Relaxed crystal structures

Sr2Cu3Ga5 (Ibam), relaxed in r2SCAN:
{"group": "Ibam", "cell": {"a": 10.485, "b": 12.061, "c": 6.042}, "sites": [["Sr", "8j", 0.2491, 0.3721, 0], ["Cu", "4a", 0, 0, 0.25], ["Cu", "8j", 0.1256, 0.624, 0], ["Ga", "4b", 0.5, 0, 0.25], ["Ga", "8g", 0, 0.2512, 0.25], ["Ga", "8j", 0.134, 0.1171, 0]]}

Y3Cu2Ga7 (Cmmm), relaxed in r2SCAN:
{"group": "Cmmm", "cell": {"a": 4.132, "b": 26.047, "c": 4.139}, "sites": [["Y", "2a", 0, 0, 0], ["Y", "4j", 0, 0.3161, 0.5], ["Cu", "4i", 0, 0.1332, 0], ["Ga", "2c", 0.5, 0, 0.5], ["Ga", "4i", 0, 0.2242, 0], ["Ga", "4i", 0, 0.4151, 0], ["Ga", "4j", 0, 0.0849, 0.5]]}

Ca2Cu3Ga6 (R-3c), relaxed in r2SCAN:
{"group": "R-3c", "cell": {"a": 8.068, "c": 20.094}, "sites": [["Ca", "12c", 0, 0, 0.0944], ["Cu", "18e", 0.1806, 0, 0.25], ["Ga", "36f", 0.344, 0.0288, 0.0166]]}

Ca2Cu3Ga6 (R-3c), relaxed in r2SCAN-L:
{"group": "R-3c", "cell": {"a": 8.108, "c": 20.18}, "sites": [["Ca", "12c", 0, 0, 0.0953], ["Cu", "18e", 0.1803, 0, 0.25], ["Ga", "36f", 0.3423, 0.0281, 0.0168]]}

Ca2Cu3Ga6 (P-62m), relaxed in r2SCAN-L:
{"group": "P-62m", "cell": {"a": 7.535, "c": 4.108}, "sites": [["Ca", "2c", "1/3", "2/3", 0], ["Cu", "3g", 0.3648, 0, 0.5], ["Ga", "3f", 0.1982, 0, 0], ["Ga", "3g", 0.6908, 0, 0.5]]}
